Relaxed structures from a DFT study of MoSi2 (I4/mmm); C11b structure, in uniaxial strain normal to (100)

They can include metastable forms, forms that only their symmetry keeps from distorting, and reference structures, such as a clean host or a free molecule. Many lattices were held, and may come from another functional.

The crystal (MoSi2), relaxed in r2SCAN with its uniaxial tensile strain held at 1.2% and no other strain:
{"group": "Immm", "cell": {"a": 3.202, "b": 3.24, "c": 7.817}, "sites": [["Mo", "2a", 0, 0, 0], ["Si", "4i", 0, 0, 0.3354]]}

The crystal (MoSi2), relaxed in r2SCAN with its uniaxial tensile strain held at 3% and no other strain:
{"group": "Immm", "cell": {"a": 3.202, "b": 3.298, "c": 7.817}, "sites": [["Mo", "2a", 0, 0, 0], ["Si", "4i", 0, 0, 0.3357]]}

The crystal (MoSi2), relaxed in r2SCAN with its uniaxial tensile strain held at 6% and no other strain:
{"group": "Immm", "cell": {"a": 3.202, "b": 3.394, "c": 7.817}, "sites": [["Mo", "2a", 0, 0, 0], ["Si", "4i", 0, 0, 0.3361]]}

The crystal (MoSi2), relaxed in r2SCAN with its uniaxial tensile strain held at 9% and no other strain:
{"group": "Immm", "cell": {"a": 3.202, "b": 3.49, "c": 7.817}, "sites": [["Mo", "2a", 0, 0, 0], ["Si", "4i", 0, 0, 0.3364]]}

The crystal (MoSi2), relaxed in r2SCAN with its uniaxial tensile strain held at 12% and no other strain:
{"group": "Immm", "cell": {"a": 3.202, "b": 3.586, "c": 7.817}, "sites": [["Mo", "2a", 0, 0, 0], ["Si", "4i", 0, 0, 0.3369]]}

The crystal (MoSi2), relaxed in r2SCAN with its uniaxial tensile strain held at 15% and no other strain:
{"group": "Immm", "cell": {"a": 3.202, "b": 3.682, "c": 7.817}, "sites": [["Mo", "2a", 0, 0, 0], ["Si", "4i", 0, 0, 0.3373]]}

The crystal (MoSi2), relaxed in r2SCAN with its uniaxial tensile strain held at 18% and no other strain:
{"group": "Immm", "cell": {"a": 3.202, "b": 3.778, "c": 7.817}, "sites": [["Mo", "2a", 0, 0, 0], ["Si", "4i", 0, 0, 0.3377]]}

The crystal (MoSi2), relaxed in r2SCAN with its uniaxial tensile strain held at 24% and no other strain:
{"group": "Immm", "cell": {"a": 3.202, "b": 3.971, "c": 7.817}, "sites": [["Mo", "2a", 0, 0, 0], ["Si", "4i", 0, 0, 0.3396]]}

The crystal (MoSi2), relaxed in r2SCAN with its uniaxial tensile strain held at 21% and no other strain:
{"group": "Immm", "cell": {"a": 3.202, "b": 3.874, "c": 7.817}, "sites": [["Mo", "2a", 0, 0, 0], ["Si", "4i", 0, 0, 0.3386]]}

The crystal (MoSi2), relaxed in PBEsol with its uniaxial tensile strain held at 1.2% and no other strain:
{"group": "Immm", "cell": {"a": 3.192, "b": 3.23, "c": 7.824}, "sites": [["Mo", "2a", 0, 0, 0], ["Si", "4i", 0, 0, 0.3352]]}

The crystal (MoSi2), relaxed in PBEsol with its uniaxial tensile strain held at 3% and no other strain:
{"group": "Immm", "cell": {"a": 3.192, "b": 3.288, "c": 7.824}, "sites": [["Mo", "2a", 0, 0, 0], ["Si", "4i", 0, 0, 0.3354]]}

The crystal (MoSi2), relaxed in PBEsol with its uniaxial tensile strain held at 6% and no other strain:
{"group": "Immm", "cell": {"a": 3.192, "b": 3.383, "c": 7.824}, "sites": [["Mo", "2a", 0, 0, 0], ["Si", "4i", 0, 0, 0.3357]]}

The crystal (MoSi2), relaxed in PBEsol with its uniaxial tensile strain held at 9% and no other strain:
{"group": "Immm", "cell": {"a": 3.192, "b": 3.479, "c": 7.824}, "sites": [["Mo", "2a", 0, 0, 0], ["Si", "4i", 0, 0, 0.336]]}

The crystal (MoSi2), relaxed in PBEsol with its uniaxial tensile strain held at 12% and no other strain:
{"group": "Immm", "cell": {"a": 3.192, "b": 3.575, "c": 7.824}, "sites": [["Mo", "2a", 0, 0, 0], ["Si", "4i", 0, 0, 0.3364]]}

The crystal (MoSi2), relaxed in PBEsol with its uniaxial tensile strain held at 15% and no other strain:
{"group": "Immm", "cell": {"a": 3.192, "b": 3.671, "c": 7.824}, "sites": [["Mo", "2a", 0, 0, 0], ["Si", "4i", 0, 0, 0.3367]]}

The crystal (MoSi2), relaxed in PBEsol with its uniaxial tensile strain held at 18% and no other strain:
{"group": "Immm", "cell": {"a": 3.192, "b": 3.766, "c": 7.824}, "sites": [["Mo", "2a", 0, 0, 0], ["Si", "4i", 0, 0, 0.3371]]}

The crystal (MoSi2), relaxed in PBEsol with its uniaxial tensile strain held at 24% and no other strain:
{"group": "Immm", "cell": {"a": 3.192, "b": 3.958, "c": 7.824}, "sites": [["Mo", "2a", 0, 0, 0], ["Si", "4i", 0, 0, 0.3395]]}

The crystal (MoSi2), relaxed in PBEsol with its uniaxial tensile strain held at 27% and no other strain:
{"group": "Immm", "cell": {"a": 3.192, "b": 4.054, "c": 7.824}, "sites": [["Mo", "2a", 0, 0, 0], ["Si", "4i", 0, 0, 0.3405]]}

The crystal (MoSi2), relaxed in PBEsol with its uniaxial tensile strain held at 21% and no other strain:
{"group": "Immm", "cell": {"a": 3.192, "b": 3.862, "c": 7.824}, "sites": [["Mo", "2a", 0, 0, 0], ["Si", "4i", 0, 0, 0.3382]]}

The crystal (MoSi2), relaxed in RPBE with its uniaxial tensile strain held at 1.2% and no other strain:
{"group": "Immm", "cell": {"a": 3.23, "b": 3.268, "c": 7.899}, "sites": [["Mo", "2a", 0, 0, 0], ["Si", "4i", 0, 0, 0.3352]]}

The crystal (MoSi2), relaxed in RPBE with its uniaxial tensile strain held at 3% and no other strain:
{"group": "Immm", "cell": {"a": 3.23, "b": 3.326, "c": 7.899}, "sites": [["Mo", "2a", 0, 0, 0], ["Si", "4i", 0, 0, 0.3354]]}

The crystal (MoSi2), relaxed in RPBE with its uniaxial tensile strain held at 6% and no other strain:
{"group": "Immm", "cell": {"a": 3.23, "b": 3.423, "c": 7.899}, "sites": [["Mo", "2a", 0, 0, 0], ["Si", "4i", 0, 0, 0.3357]]}

The crystal (MoSi2), relaxed in RPBE with its uniaxial tensile strain held at 9% and no other strain:
{"group": "Immm", "cell": {"a": 3.23, "b": 3.52, "c": 7.899}, "sites": [["Mo", "2a", 0, 0, 0], ["Si", "4i", 0, 0, 0.3361]]}

The crystal (MoSi2), relaxed in RPBE with its uniaxial tensile strain held at 12% and no other strain:
{"group": "Immm", "cell": {"a": 3.23, "b": 3.617, "c": 7.899}, "sites": [["Mo", "2a", 0, 0, 0], ["Si", "4i", 0, 0, 0.3365]]}

The crystal (MoSi2), relaxed in RPBE with its uniaxial tensile strain held at 15% and no other strain:
{"group": "Immm", "cell": {"a": 3.23, "b": 3.714, "c": 7.899}, "sites": [["Mo", "2a", 0, 0, 0], ["Si", "4i", 0, 0, 0.3369]]}

The crystal (MoSi2), relaxed in RPBE with its uniaxial tensile strain held at 18% and no other strain:
{"group": "Immm", "cell": {"a": 3.23, "b": 3.811, "c": 7.899}, "sites": [["Mo", "2a", 0, 0, 0], ["Si", "4i", 0, 0, 0.3373]]}

The crystal (MoSi2), relaxed in RPBE with its uniaxial tensile strain held at 24% and no other strain:
{"group": "Immm", "cell": {"a": 3.23, "b": 4.005, "c": 7.899}, "sites": [["Mo", "2a", 0, 0, 0], ["Si", "4i", 0, 0, 0.3396]]}

The crystal (MoSi2), relaxed in RPBE with its uniaxial tensile strain held at 21% and no other strain:
{"group": "Immm", "cell": {"a": 3.23, "b": 3.908, "c": 7.899}, "sites": [["Mo", "2a", 0, 0, 0], ["Si", "4i", 0, 0, 0.3384]]}
